Relaxed point defects in Cu6Zn3Sn3Se4S8 (Cm)

Each is one defect in a periodic cell, named by the atoms that it adds and removes. Nearby atoms may have rearranged, and its site needn't be the most stable one. Unless it was free, the lattice is the bulk crystal's, which may come from another functional.

Zn in place of one Se atom (Cu24S32Se15Sn12Zn13, charge -1, atomic moments summing to 0.8 μB), loosely relaxed in r2SCAN:
96
Lattice="7.7995 -7.7428 -0.0052 7.7995 7.7428 -0.0052 3.8983 0 16.5707" pbc="T T T"
Cu 7.79 -5.908 0.029
Cu 7.96 6.049 0.094
Zn 3.916 -0.047 0.9
Se 7.918 3.897 1.242
Se 7.908 -3.839 1.303
S 7.762 0.015 1.338
Se 11.778 -0.018 1.288
S 11.653 -3.895 1.409
S 11.682 3.818 1.399
S 15.426 0.099 1.486
Zn 5.74 0.009 2.564
Sn 1.98 0.046 2.746
Sn 5.87 -3.865 2.831
Sn 9.728 -0.002 2.782
Sn 5.888 3.866 2.791
Zn 9.789 3.906 2.835
Zn 9.784 -3.901 2.892
Zn 13.628 0.024 2.897
S 5.798 -1.818 4.174
S 5.815 1.831 4.159
S 9.722 1.99 4.228
S 9.699 5.762 4.238
S 9.682 -5.746 4.298
S 9.726 -1.979 4.25
S 13.615 -1.908 4.257
S 13.596 1.914 4.3
Cu 11.67 -1.967 5.445
Cu 3.867 -1.936 5.392
Cu 7.738 -1.915 5.384
Cu 3.886 1.931 5.376
Cu 7.747 1.906 5.381
Cu 7.767 5.785 5.436
Cu 7.741 -5.799 5.487
Cu 11.636 1.95 5.464
Se 11.769 -3.901 6.891
Se 7.701 -3.841 6.884
Se 3.805 0 6.854
Se 7.854 -0.008 6.866
Se 11.595 -0.016 6.861
Se 15.672 -0.021 6.877
Se 7.698 3.836 6.862
Se 11.768 3.89 6.893
Sn 9.732 -3.898 8.423
Sn 5.827 -0.04 8.404
Sn 13.632 -0.022 8.397
Sn 9.724 3.854 8.406
Zn 13.649 -3.901 8.475
Zn 9.727 -0.034 8.454
Zn 17.558 -0.016 8.464
Zn 13.647 3.86 8.489
S 9.737 1.854 9.839
S 9.766 -5.884 9.881
S 5.857 -1.995 9.897
S 13.664 -2.002 9.864
S 9.744 -1.907 9.867
S 5.864 1.941 9.87
S 13.673 1.946 9.859
S 9.768 5.84 9.861
Cu 11.705 1.965 11.018
Cu 11.718 -5.79 11.092
Cu 11.696 -2.072 11.051
Cu 7.799 -1.902 11.129
Cu 15.619 -1.863 11.062
Cu 7.804 1.796 11.082
Cu 15.598 1.81 11.099
Cu 11.704 5.648 11.114
Se 7.827 -3.928 12.421
S 11.651 -3.914 12.4
Se 11.825 -0.043 12.38
S 15.607 -0.04 12.441
Se 7.898 3.846 12.403
S 11.593 3.763 12.363
Se 4.086 -0.06 12.495
S 7.756 -0.028 12.473
Zn 9.769 -3.949 13.814
Sn 13.605 -3.773 13.85
Sn 9.766 -0.04 13.858
Sn 17.571 -0.035 13.91
Zn 13.77 0.052 13.917
Zn 9.88 3.87 13.877
Zn 6.022 0.069 14.074
Sn 13.508 4.141 14.07
S 9.785 -5.771 15.329
S 9.943 -2.056 15.271
S 13.77 -1.846 15.333
S 9.815 1.946 15.341
S 13.691 1.863 15.294
S 5.835 2.051 15.363
S 9.913 5.729 15.373
S 6.24 -1.134 16.045
Cu 7.862 2.315 16.342
Cu 8.07 -2.372 16.397
Cu 15.721 -2.089 16.54
Cu 11.844 -1.797 16.549
Cu 11.791 1.815 16.52
Cu 15.607 2.04 16.492

Zn in place of one Cu atom (Cu23S32Se16Sn12Zn13, charge +1), loosely relaxed in r2SCAN:
96
Lattice="7.7995 -7.7428 -0.0052 7.7995 7.7428 -0.0052 3.8983 0 16.5707" pbc="T T T"
Cu 11.703 2.052 -0.002
Se 7.886 -3.865 1.29
Se 3.983 0.007 1.291
Se 11.782 -0.002 1.293
Se 7.883 3.876 1.291
S 11.644 -3.871 1.367
S 7.744 0 1.372
S 15.543 -0.002 1.364
S 11.643 3.875 1.37
Sn 5.835 -3.87 2.8
Zn 9.8 -3.872 2.831
Sn 1.937 -0.004 2.799
Zn 5.896 -0.001 2.832
Sn 9.732 -0.001 2.801
Zn 13.7 -0.005 2.829
Sn 5.833 3.866 2.8
Zn 9.797 3.868 2.831
S 9.747 -5.759 4.243
S 9.747 -1.989 4.249
S 5.845 -1.883 4.25
S 13.646 -1.888 4.245
S 5.847 1.883 4.25
S 13.645 1.883 4.24
S 9.746 1.986 4.248
S 9.747 5.753 4.247
Cu 7.799 -5.804 5.413
Cu 3.898 -1.934 5.427
Cu 7.796 -1.927 5.422
Cu 11.699 -1.934 5.424
Cu 3.898 1.942 5.421
Cu 7.798 1.938 5.425
Cu 11.698 1.94 5.417
Cu 7.799 5.804 5.422
Se 7.699 -3.871 6.859
Se 11.777 -3.874 6.883
Se 3.809 0.006 6.866
Se 7.88 0.003 6.885
Se 11.596 0.007 6.867
Se 15.693 0.004 6.865
Se 7.702 3.87 6.873
Se 11.773 3.872 6.88
Sn 9.73 -3.828 8.378
Sn 5.841 0.004 8.402
Sn 13.634 -0.048 8.376
Sn 9.725 3.865 8.397
Zn 13.654 -3.886 8.478
Zn 9.745 0.014 8.483
Zn 13.648 3.91 8.452
Zn 9.764 7.7 8.455
S 9.772 -5.848 9.847
S 5.848 -1.975 9.879
S 13.648 -1.989 9.88
S 9.761 -1.886 9.878
S 9.753 1.899 9.881
S 5.845 1.974 9.883
S 13.635 1.976 9.852
S 9.75 5.844 9.878
Cu 7.805 -1.791 11.045
Cu 11.701 -5.704 11.097
Cu 11.698 -2.043 11.087
Cu 15.595 -1.842 11.068
Cu 7.794 1.831 11.081
Zn 15.604 1.885 11.121
Cu 11.691 2.044 11.093
Cu 11.694 5.702 11.079
Se 7.878 -3.815 12.442
Se 3.982 -0.003 12.409
Se 11.776 -0.001 12.405
Se 7.879 3.871 12.408
S 11.633 3.875 12.449
S 11.64 -3.871 12.456
S 7.743 0.005 12.456
S 15.549 -0.021 12.47
Sn 13.621 -3.877 13.905
Zn 5.917 0.005 13.938
Sn 9.718 0.003 13.906
Sn 17.566 0.002 13.928
Zn 9.801 3.863 13.939
Sn 13.571 3.869 13.933
Zn 9.855 -3.869 13.97
Zn 13.671 -0.003 13.953
S 13.658 -1.886 15.349
S 9.753 -5.752 15.366
S 9.753 -1.981 15.356
S 5.86 -1.885 15.353
S 5.854 1.883 15.354
S 13.66 1.879 15.36
S 9.758 1.986 15.354
S 9.75 5.754 15.352
Cu 11.702 5.926 16.549
Cu 11.705 -5.92 16.564
Cu 15.6 -2.052 16.56
Cu 7.8 -2.047 16.566
Cu 11.704 -1.813 16.552
Cu 11.7 1.82 16.562
Cu 7.802 2.059 16.553

Zn in place of one Sn atom (Cu24S32Se16Sn11Zn13, charge -2), loosely relaxed in r2SCAN:
96
Lattice="7.7995 -7.7428 -0.0052 7.7995 7.7428 -0.0052 3.8983 0 16.5707" pbc="T T T"
Cu 7.814 -5.962 0.032
Cu 3.891 -2.004 0.048
Cu 11.707 -2.048 -0.005
Cu 7.799 -1.819 -0.006
Cu 7.801 1.821 0.002
Cu 3.905 2.002 0.043
Cu 7.81 5.966 0.026
Se 7.886 -3.871 1.293
Se 11.782 0 1.304
Se 7.885 3.875 1.293
S 11.639 -3.871 1.372
Se 3.887 0 1.358
S 7.744 -0.002 1.384
S 15.622 -0.001 1.421
S 11.638 3.867 1.372
Sn 5.834 -3.875 2.797
Zn 1.913 -0.009 2.822
Zn 5.799 -0.006 2.766
Sn 9.732 -0.005 2.808
Zn 13.796 -0.004 2.768
Sn 5.834 3.864 2.797
Zn 9.796 -3.977 2.881
Zn 9.796 3.967 2.879
S 9.747 -5.837 4.191
S 9.745 -2.003 4.236
S 5.858 -1.886 4.244
S 13.636 -1.886 4.235
S 5.857 1.876 4.243
S 13.634 1.877 4.236
S 9.745 1.994 4.235
S 9.747 5.823 4.193
Cu 7.82 -5.816 5.358
Cu 3.876 -1.926 5.366
Cu 7.802 -1.948 5.427
Cu 11.693 -1.947 5.422
Cu 3.875 1.929 5.363
Cu 7.802 1.949 5.426
Cu 11.691 1.948 5.422
Cu 7.82 5.817 5.36
Se 3.812 0 6.844
Se 15.675 -0.001 6.85
Se 7.699 -3.894 6.872
Se 11.785 -3.892 6.88
Se 7.876 -0.001 6.885
Se 11.604 -0.002 6.871
Se 7.698 3.891 6.871
Se 11.783 3.89 6.879
Sn 9.737 -3.878 8.393
Sn 5.82 -0.006 8.4
Sn 13.651 -0.006 8.391
Zn 17.554 -0.004 8.432
Sn 9.734 3.868 8.394
Zn 13.65 -3.878 8.477
Zn 9.748 -0.005 8.477
Zn 13.65 3.867 8.476
S 9.751 -5.862 9.867
S 5.852 -1.981 9.884
S 13.647 -1.981 9.878
S 9.748 -1.897 9.877
S 9.748 1.887 9.878
S 5.853 1.97 9.885
S 13.648 1.97 9.877
S 9.752 5.855 9.865
Cu 11.694 -5.703 11.081
Cu 11.693 -2.042 11.085
Cu 7.798 -1.824 11.092
Cu 15.601 -1.824 11.075
Cu 7.797 1.825 11.094
Cu 15.597 1.826 11.078
Cu 11.695 2.041 11.083
Cu 11.692 5.703 11.084
Se 7.876 -3.874 12.411
Se 3.982 0 12.426
Se 11.77 -0.001 12.415
Se 7.875 3.874 12.411
S 11.639 -3.873 12.457
S 7.738 0 12.478
S 15.544 -0.001 12.46
S 11.638 3.87 12.456
Zn 9.806 -3.873 13.945
Sn 13.616 -3.891 13.917
Sn 9.714 -0.002 13.937
Zn 13.706 -0.003 13.94
Sn 17.522 -0.002 13.923
Zn 9.805 3.868 13.944
Sn 13.615 3.884 13.917
Zn 5.907 -0.001 13.978
S 9.768 -5.755 15.36
S 9.746 -1.996 15.362
S 5.858 -1.891 15.379
S 13.657 -1.888 15.351
S 5.861 1.888 15.379
S 13.656 1.883 15.351
S 9.753 1.993 15.362
S 9.764 5.75 15.36
Cu 15.608 2.049 16.56

Zn in place of one Sn atom (Cu24S32Se16Sn11Zn13, charge -1, atomic moments summing to 0.9 μB), loosely relaxed in r2SCAN:
96
Lattice="7.7995 -7.7428 -0.0052 7.7995 7.7428 -0.0052 3.8983 0 16.5707" pbc="T T T"
Cu 7.812 -5.968 0.029
Cu 3.893 -1.999 0.044
Cu 11.707 -2.047 -0.009
Cu 7.8 1.819 -0.003
Cu 3.902 1.993 0.043
Cu 7.809 5.968 0.025
Se 7.883 -3.873 1.293
Se 11.785 0 1.308
Se 7.883 3.874 1.294
S 11.642 -3.871 1.369
Se 3.885 -0.002 1.362
S 7.739 -0.002 1.383
S 15.625 -0.001 1.421
S 11.643 3.868 1.369
Sn 5.835 -3.874 2.793
Zn 1.912 -0.009 2.826
Zn 5.799 -0.004 2.767
Sn 9.731 -0.005 2.804
Zn 13.796 -0.004 2.768
Sn 5.834 3.865 2.793
Zn 9.797 -3.974 2.869
Zn 9.798 3.965 2.868
S 9.747 -5.833 4.186
S 9.747 -2.005 4.233
S 5.852 -1.885 4.241
S 13.643 -1.885 4.232
S 5.852 1.877 4.241
S 13.643 1.878 4.233
S 9.747 1.997 4.233
S 9.747 5.821 4.189
Cu 7.826 -5.813 5.366
Cu 3.872 -1.928 5.372
Cu 7.801 -1.946 5.425
Cu 11.697 -1.944 5.42
Cu 3.871 1.93 5.369
Cu 7.801 1.946 5.424
Cu 11.696 1.944 5.42
Cu 7.824 5.813 5.369
Se 7.701 -3.889 6.871
Se 11.781 -3.888 6.88
Se 3.81 0 6.85
Se 7.876 -0.001 6.885
Se 11.605 -0.001 6.87
Se 15.675 0 6.855
Se 7.701 3.887 6.873
Se 11.782 3.886 6.88
Sn 9.735 -3.876 8.4
Sn 5.822 -0.006 8.405
Sn 13.649 -0.005 8.396
Zn 17.553 -0.003 8.442
Sn 9.735 3.869 8.4
Zn 13.649 -3.877 8.479
Zn 9.749 -0.004 8.479
Zn 13.65 3.866 8.479
S 9.75 -5.859 9.869
S 5.853 -1.981 9.884
S 13.647 -1.979 9.878
S 9.748 -1.896 9.877
S 9.748 1.89 9.876
S 5.853 1.971 9.884
S 13.648 1.97 9.878
S 9.752 5.854 9.868
Cu 11.694 -5.703 11.083
Cu 11.692 -2.041 11.087
Cu 7.798 -1.827 11.094
Cu 15.599 -1.825 11.076
Cu 7.797 1.825 11.094
Cu 15.597 1.826 11.078
Cu 11.694 2.039 11.084
Cu 11.693 5.701 11.084
Se 7.875 -3.875 12.413
Se 3.979 0 12.425
Se 11.769 0 12.419
Se 7.874 3.874 12.411
S 11.638 -3.872 12.458
S 7.739 -0.001 12.476
S 15.545 0 12.461
S 11.639 3.869 12.458
Zn 9.804 -3.872 13.945
Sn 13.618 -3.886 13.913
Sn 9.715 -0.003 13.933
Zn 13.706 -0.003 13.939
Sn 17.522 -0.003 13.919
Zn 9.804 3.866 13.943
Sn 13.617 3.882 13.914
Zn 5.905 -0.002 13.97
S 9.768 -5.754 15.362
S 9.745 -1.995 15.366
S 5.856 -1.89 15.377
S 13.657 -1.887 15.352
S 5.859 1.888 15.376
S 13.656 1.883 15.352
S 9.749 1.991 15.365
S 9.766 5.749 15.361
Cu 11.698 -1.82 16.562
Cu 15.607 2.045 16.558

Sn in place of one S atom (Cu24S31Se16Sn13Zn12, charge -2), loosely relaxed in r2SCAN:
96
Lattice="7.7995 -7.7428 -0.0052 7.7995 7.7428 -0.0052 3.8983 0 16.5707" pbc="T T T"
Cu 7.153 1.69 0.29
Cu 12.247 1.946 0.337
Se 7.9 3.779 1.213
Se 7.914 -3.941 1.294
Se 12.187 -0.199 1.284
Se 4.042 -0.049 1.314
S 11.607 -3.929 1.35
S 7.327 -0.228 1.352
S 15.49 -0.074 1.37
S 11.707 3.868 1.359
Sn 9.729 0.186 2.427
Sn 1.934 0.038 2.726
Sn 5.891 -3.804 2.842
Zn 9.819 3.838 2.829
Sn 5.824 3.959 2.794
Zn 9.814 -3.806 2.874
Zn 5.78 0.004 3.017
Zn 13.823 -0.004 3.003
S 9.751 -1.851 4.111
S 9.758 -5.722 4.245
S 9.746 5.76 4.189
S 5.841 1.947 4.288
S 13.683 1.935 4.293
S 9.776 2.037 4.268
S 5.843 -1.879 4.384
S 13.657 -1.867 4.38
Cu 7.886 -1.869 5.394
Cu 11.625 -1.873 5.378
Cu 3.889 1.995 5.443
Cu 7.823 1.977 5.397
Cu 11.717 1.968 5.419
Cu 7.856 5.824 5.449
Cu 7.843 -5.757 5.453
Cu 3.842 -1.922 5.454
Se 7.724 -3.808 6.876
Se 11.762 -3.808 6.884
Se 3.788 0.038 6.864
Se 7.901 0.045 6.874
Se 11.596 0.033 6.863
Se 15.697 0.032 6.877
Se 7.717 3.891 6.894
Se 11.778 3.893 6.913
Sn 9.737 -3.851 8.422
Sn 5.845 0.014 8.373
Sn 13.63 0.025 8.381
Sn 9.742 3.885 8.429
Zn 13.644 -3.839 8.461
Zn 9.757 0.021 8.481
Zn 17.553 0.018 8.479
Zn 13.667 3.893 8.475
S 5.843 1.995 9.844
S 9.738 -5.838 9.882
S 5.852 -1.95 9.856
S 9.762 -1.868 9.884
S 13.655 -1.948 9.857
S 9.762 1.903 9.89
S 13.664 1.989 9.862
S 9.746 5.875 9.887
Cu 11.7 -5.676 11.046
Cu 7.783 1.854 11.045
Cu 11.718 -2.016 11.076
Cu 7.788 -1.826 11.059
Cu 15.584 -1.795 11.074
Cu 15.589 1.845 11.109
Cu 11.719 2.069 11.08
Cu 11.714 5.721 11.061
S 11.666 -3.861 12.423
Se 7.813 -3.842 12.385
Se 3.964 0.027 12.37
S 7.725 0.02 12.4
Se 11.8 0.019 12.404
Se 7.833 3.884 12.374
S 11.702 3.907 12.421
S 15.495 0.01 12.471
Zn 9.768 -3.856 13.793
Sn 9.701 -0.061 13.834
Zn 9.845 3.907 13.774
Sn 13.611 -3.938 13.936
Sn 17.509 -0.054 13.857
Zn 5.901 -0.016 13.887
Zn 13.683 0.008 14.035
Sn 13.614 3.717 14.08
S 9.801 -5.745 15.231
S 9.661 2.003 15.188
S 9.712 -2.044 15.272
S 13.64 -1.956 15.348
S 5.859 -1.811 15.303
S 9.776 5.691 15.281
S 5.84 1.8 15.375
Sn 13.626 1.624 16.122
Cu 15.616 -2.154 16.493
Cu 7.775 -2.068 16.524
Cu 11.651 -1.95 16.492
Cu 11.718 5.873 16.516
Cu 11.655 -5.993 16.556
Cu 7.818 1.981 16.554

Sn in place of one Se atom (Cu24S32Se15Sn13Zn12, charge -2), loosely relaxed in r2SCAN:
96
Lattice="7.7995 -7.7428 -0.0052 7.7995 7.7428 -0.0052 3.8983 0 16.5707" pbc="T T T"
Cu 7.852 -5.951 0.016
Cu 7.862 -1.789 0.007
Cu 7.86 1.791 0.016
Cu 7.853 5.956 0.009
Sn 4.109 0.011 0.997
Se 7.885 -3.867 1.302
Se 11.814 -0.001 1.278
Se 7.891 3.871 1.301
S 11.654 -3.84 1.399
S 7.815 -0.003 1.433
S 15.468 0 1.431
S 11.653 3.83 1.415
Sn 2.028 -0.011 2.711
Sn 5.85 -3.864 2.833
Zn 5.864 -0.024 2.815
Sn 9.799 -0.008 2.806
Sn 5.846 3.849 2.824
Zn 9.79 -3.917 2.865
Zn 13.676 -0.004 2.864
Zn 9.785 3.901 2.877
S 9.693 -5.763 4.275
S 9.749 -2.005 4.256
S 5.852 -1.907 4.301
S 13.614 -1.902 4.269
S 5.844 1.883 4.285
S 13.615 1.891 4.279
S 9.746 1.987 4.261
S 9.689 5.746 4.282
Cu 7.761 -5.788 5.449
Cu 3.865 -1.942 5.419
Cu 7.807 -1.941 5.441
Cu 3.866 1.949 5.415
Cu 7.797 1.946 5.43
Cu 11.678 -1.964 5.462
Cu 11.676 1.961 5.465
Cu 7.754 5.792 5.451
Se 7.699 -3.863 6.908
Se 11.764 -3.89 6.917
Se 3.793 0.002 6.859
Se 7.86 0.004 6.867
Se 11.589 -0.003 6.869
Se 15.656 0.002 6.868
Se 7.691 3.862 6.9
Se 11.762 3.891 6.92
Sn 9.722 -3.879 8.443
Sn 5.82 -0.006 8.401
Sn 13.629 -0.005 8.401
Zn 17.534 0 8.446
Sn 9.714 3.874 8.44
Zn 13.643 -3.884 8.493
Zn 9.724 -0.001 8.456
Zn 13.643 3.876 8.494
S 9.725 -5.886 9.874
S 5.843 -1.969 9.893
S 13.641 -1.978 9.875
S 9.705 -1.863 9.865
S 9.715 1.86 9.864
S 5.843 1.961 9.889
S 13.644 1.968 9.875
S 9.728 5.884 9.871
Cu 11.668 -2.002 11.022
Cu 11.675 2.004 11.039
Cu 11.684 -5.733 11.064
Cu 7.779 -1.83 11.119
Cu 15.582 -1.833 11.086
Cu 7.781 1.827 11.114
Cu 15.58 1.837 11.099
Cu 11.679 5.743 11.066
S 11.526 -3.853 12.318
S 11.522 3.862 12.313
Se 7.835 -3.873 12.418
Se 11.79 -0.002 12.415
Se 7.84 3.875 12.409
Se 4.029 0.002 12.472
S 7.739 0.001 12.501
S 15.552 -0.002 12.464
Zn 9.789 -3.911 13.862
Sn 13.496 -3.892 13.852
Sn 9.736 0 13.915
Sn 17.532 0 13.907
Zn 9.79 3.91 13.86
Sn 13.486 3.9 13.876
Zn 13.726 -0.002 13.97
Zn 5.955 0.002 14.069
S 9.808 -5.749 15.345
S 9.865 -2.038 15.298
S 13.691 -1.888 15.343
S 9.87 2.042 15.29
S 9.808 5.75 15.343
S 5.931 1.924 15.422
S 13.69 1.872 15.352
S 5.955 -1.897 15.454
Cu 7.91 2.241 16.437
Cu 7.922 -2.247 16.471
Cu 15.639 -2.074 16.521
Cu 15.64 2.078 16.517

Sn in place of one Se atom (Cu24S32Se15Sn13Zn12, charge -1, atomic moments summing to 0.6 μB), loosely relaxed in r2SCAN:
96
Lattice="7.7995 -7.7428 -0.0052 7.7995 7.7428 -0.0052 3.8983 0 16.5707" pbc="T T T"
Cu 7.834 -5.946 0.024
Cu 7.861 -1.794 0.021
Cu 7.858 1.797 0.023
Cu 7.842 5.953 0.017
Sn 4.118 0.005 0.992
Se 7.887 -3.869 1.31
Se 11.807 0 1.278
Se 7.889 3.872 1.307
S 11.647 -3.877 1.401
S 7.82 0 1.431
S 15.483 0.001 1.428
S 11.648 3.871 1.407
Sn 2.031 -0.005 2.727
Sn 5.849 -3.854 2.836
Zn 5.868 -0.002 2.824
Sn 9.795 -0.007 2.815
Sn 5.848 3.849 2.831
Zn 9.785 -3.918 2.882
Zn 13.685 -0.001 2.857
Zn 9.784 3.905 2.885
S 9.687 -5.768 4.285
S 9.755 -1.999 4.26
S 5.855 -1.892 4.3
S 13.613 -1.896 4.264
S 5.85 1.889 4.299
S 13.61 1.893 4.269
S 9.753 1.986 4.261
S 9.69 5.757 4.285
Cu 3.87 -1.934 5.419
Cu 7.812 -1.938 5.443
Cu 3.865 1.944 5.418
Cu 7.807 1.94 5.44
Cu 7.751 -5.797 5.454
Cu 11.685 -1.956 5.466
Cu 11.68 1.961 5.47
Cu 7.752 5.801 5.453
Se 7.698 -3.864 6.903
Se 11.758 -3.89 6.913
Se 3.79 0.003 6.867
Se 7.866 0 6.886
Se 11.592 0 6.879
Se 15.655 0.001 6.883
Se 7.697 3.864 6.898
Se 11.76 3.894 6.914
Sn 9.719 -3.882 8.429
Sn 5.818 -0.006 8.401
Sn 13.624 -0.006 8.408
Sn 9.717 3.874 8.426
Zn 13.641 -3.884 8.482
Zn 9.733 -0.006 8.474
Zn 17.537 -0.002 8.463
Zn 13.641 3.872 8.486
S 9.732 -5.871 9.884
S 5.842 -1.974 9.887
S 13.64 -1.985 9.876
S 9.724 -1.884 9.876
S 9.725 1.875 9.873
S 5.843 1.964 9.884
S 13.642 1.972 9.878
S 9.733 5.866 9.879
Cu 11.687 -5.728 11.069
Cu 11.676 -2.021 11.056
Cu 7.781 -1.829 11.101
Cu 15.582 -1.83 11.084
Cu 7.781 1.825 11.1
Cu 15.58 1.832 11.094
Cu 11.678 2.017 11.053
Cu 11.684 5.728 11.073
Se 7.835 -3.872 12.413
S 11.595 -3.87 12.376
Se 11.788 -0.001 12.41
Se 7.837 3.871 12.408
S 11.586 3.865 12.366
Se 4.002 -0.002 12.453
S 7.738 -0.002 12.483
S 15.55 -0.002 12.46
Zn 9.796 -3.92 13.871
Sn 13.548 -3.86 13.865
Sn 9.732 -0.004 13.903
Zn 13.721 0 13.947
Sn 17.524 -0.003 13.913
Zn 9.799 3.915 13.869
Sn 13.537 3.866 13.873
Zn 5.933 -0.004 14.01
S 9.792 -5.751 15.35
S 9.865 -2.04 15.295
S 13.683 -1.887 15.345
S 13.681 1.881 15.346
S 9.863 2.035 15.293
S 9.796 5.745 15.349
S 5.895 -1.92 15.381
S 5.873 1.931 15.361
Cu 7.891 -2.26 16.397
Cu 7.876 2.264 16.374
Cu 15.631 -2.083 16.542
Cu 15.628 2.087 16.537

Sn in place of one Cu atom (Cu23S32Se16Sn13Zn12, charge +3), relaxed in r2SCAN:
96
Lattice="7.7995 -7.7428 -0.0052 7.7995 7.7428 -0.0052 3.8983 0 16.5707" pbc="T T T"
Se 7.893 -3.884 1.247
S 11.65 -3.878 1.345
Se 4.004 0.019 1.261
Se 11.776 0.015 1.26
S 15.534 0.001 1.326
Se 7.886 3.865 1.273
S 11.623 3.868 1.337
S 7.742 -0.001 1.359
Sn 5.826 -3.736 2.692
Zn 9.807 -3.747 2.748
Sn 1.94 -0.152 2.696
Zn 13.688 -0.137 2.741
Zn 5.912 0.032 2.819
Sn 9.731 0.018 2.766
Sn 5.842 3.841 2.767
Zn 9.783 3.828 2.814
S 9.843 -5.767 4.166
S 9.761 -1.963 4.235
S 5.82 -1.852 4.247
S 13.63 -1.92 4.228
S 13.547 1.875 4.163
S 9.764 5.71 4.248
S 5.838 1.886 4.254
S 9.756 1.976 4.251
Cu 7.79 -1.812 5.338
Cu 7.796 5.693 5.348
Cu 3.896 -1.939 5.444
Cu 11.699 -1.939 5.421
Cu 7.8 1.937 5.426
Cu 3.917 1.939 5.473
Cu 11.679 1.926 5.467
Sn 7.795 -5.803 5.587
Se 11.804 -3.857 6.881
Se 3.812 -0.011 6.88
Se 7.874 0.019 6.89
Se 11.58 -0.021 6.866
Se 7.71 3.854 6.88
Se 11.774 3.875 6.888
Se 7.725 -3.614 6.97
Se 15.659 -0.245 6.974
Sn 5.835 0.014 8.436
Sn 9.734 3.853 8.434
Sn 9.881 -3.854 8.535
Zn 13.674 -3.889 8.494
Zn 9.733 0.015 8.492
Sn 13.49 -0.023 8.53
Zn 2.084 -0.024 8.573
Zn 13.528 3.89 8.565
S 9.726 -5.867 9.907
S 5.858 -1.96 9.904
S 13.656 -2.012 9.917
S 9.749 -1.859 9.919
S 9.753 1.887 9.892
S 5.848 1.979 9.894
S 13.679 1.988 9.902
S 9.745 5.828 9.901
Cu 11.69 -5.71 11.09
Cu 11.695 -2.035 11.125
Cu 7.798 -1.822 11.125
Cu 15.599 -1.847 11.122
Cu 7.795 1.829 11.094
Cu 15.597 1.833 11.144
Cu 11.704 2.048 11.088
Cu 11.698 5.701 11.098
Se 7.877 -3.863 12.419
Se 3.979 -0.002 12.409
Se 11.783 0.012 12.41
Se 7.881 3.857 12.413
S 11.637 -3.881 12.459
S 7.74 0.01 12.464
S 15.54 -0.011 12.465
S 11.641 3.871 12.455
Zn 9.811 -3.875 13.937
Sn 13.618 -3.874 13.893
Zn 5.909 -0.007 13.936
Sn 9.718 -0.001 13.899
Zn 13.708 -0.008 13.939
Sn 17.522 -0.012 13.895
Zn 9.811 3.861 13.935
Sn 13.611 3.865 13.9
S 9.752 -5.765 15.337
S 9.758 -1.987 15.344
S 5.852 -1.891 15.346
S 13.657 -1.893 15.343
S 5.856 1.883 15.339
S 13.651 1.881 15.341
S 9.763 1.979 15.344
S 9.752 5.748 15.344
Cu 11.7 -5.936 16.503
Cu 15.601 -2.054 16.534
Cu 7.8 -2.049 16.53
Cu 11.707 -1.807 16.528
Cu 11.703 1.811 16.536
Cu 7.806 2.067 16.508
Cu 15.597 2.068 16.508
Cu 11.696 5.918 16.526

Sn in place of one Cu atom (Cu23S32Se16Sn13Zn12, charge +1), loosely relaxed in r2SCAN:
96
Lattice="7.7995 -7.7428 -0.0052 7.7995 7.7428 -0.0052 3.8983 0 16.5707" pbc="T T T"
Cu 3.899 -2.057 -0.002
Cu 11.711 -2.07 0.023
Cu 7.727 -1.851 0.026
Cu 7.775 1.814 -0.004
Cu 11.699 2.059 0.02
Cu 7.886 5.895 0.029
Se 7.875 -3.895 1.314
Se 3.983 -0.004 1.29
Se 11.783 0.001 1.295
Se 7.897 3.845 1.315
S 11.65 -3.892 1.39
S 7.729 -0.007 1.365
S 15.556 0.001 1.354
S 11.644 3.882 1.388
Sn 5.834 -3.871 2.811
Zn 9.798 -3.868 2.833
Sn 1.936 0.017 2.797
Zn 5.893 0.016 2.829
Sn 9.722 0.01 2.79
Zn 13.712 0.024 2.818
Sn 5.845 3.881 2.808
Zn 9.803 3.877 2.845
S 9.751 -5.747 4.249
S 9.733 -1.979 4.227
S 5.858 -1.873 4.233
S 13.67 -1.855 4.219
S 5.854 1.894 4.247
S 9.738 1.991 4.244
S 9.721 5.78 4.235
S 13.642 1.891 4.253
Cu 3.891 -1.903 5.35
Cu 11.705 -1.902 5.338
Cu 7.801 -5.798 5.41
Cu 7.797 -1.925 5.423
Cu 3.906 1.968 5.419
Cu 7.798 1.953 5.428
Cu 11.687 1.955 5.416
Cu 7.795 5.85 5.448
Se 11.853 -3.806 6.806
Se 3.845 0.008 6.81
Se 11.54 -0.002 6.807
Se 11.724 3.929 6.803
Se 7.72 -3.862 6.861
Se 7.878 0.012 6.872
Se 15.671 0.048 6.902
Se 7.707 3.9 6.861
Sn 9.815 -3.729 8.293
Sn 13.55 0.007 8.326
Zn 5.798 -3.731 8.361
Zn 2.026 0.013 8.413
Sn 5.838 0.047 8.391
Sn 9.732 3.898 8.397
Zn 13.675 -3.84 8.477
Zn 9.733 0.044 8.475
S 10.132 -5.723 9.682
S 13.27 2.094 9.68
S 5.838 -1.942 9.86
S 9.78 -1.85 9.873
S 13.657 -1.925 9.876
S 9.694 1.918 9.873
S 5.911 2.006 9.875
S 9.755 5.899 9.867
Sn 15.6 1.378 10.838
Cu 7.808 -1.884 11.032
Cu 11.717 -1.994 11.088
Cu 15.61 -1.846 11.089
Cu 7.797 1.766 11.126
Cu 11.693 5.737 11.073
Cu 11.852 -5.651 11.181
Cu 11.557 2.074 11.18
Se 7.871 -3.98 12.344
S 7.741 -0.079 12.448
Se 3.96 0.022 12.432
Se 7.872 3.819 12.414
S 11.661 -3.815 12.479
Se 11.794 0.025 12.455
S 11.612 3.923 12.466
S 15.533 -0.343 12.863
Zn 9.827 -3.902 13.928
Sn 13.632 -3.871 13.937
Zn 5.921 -0.014 13.934
Sn 9.701 -0.014 13.915
Sn 13.588 3.839 13.896
Zn 9.788 3.868 13.959
Sn 17.618 -0.058 14.079
Zn 13.587 -0.046 14.138
S 9.728 -2.016 15.334
S 5.883 -1.913 15.328
S 9.749 -5.739 15.39
S 5.859 1.864 15.351
S 13.646 1.907 15.401
S 9.743 1.974 15.353
S 13.613 -1.955 15.469
S 9.806 5.682 15.464
Cu 11.715 -5.923 16.557
Cu 7.795 2.048 16.565
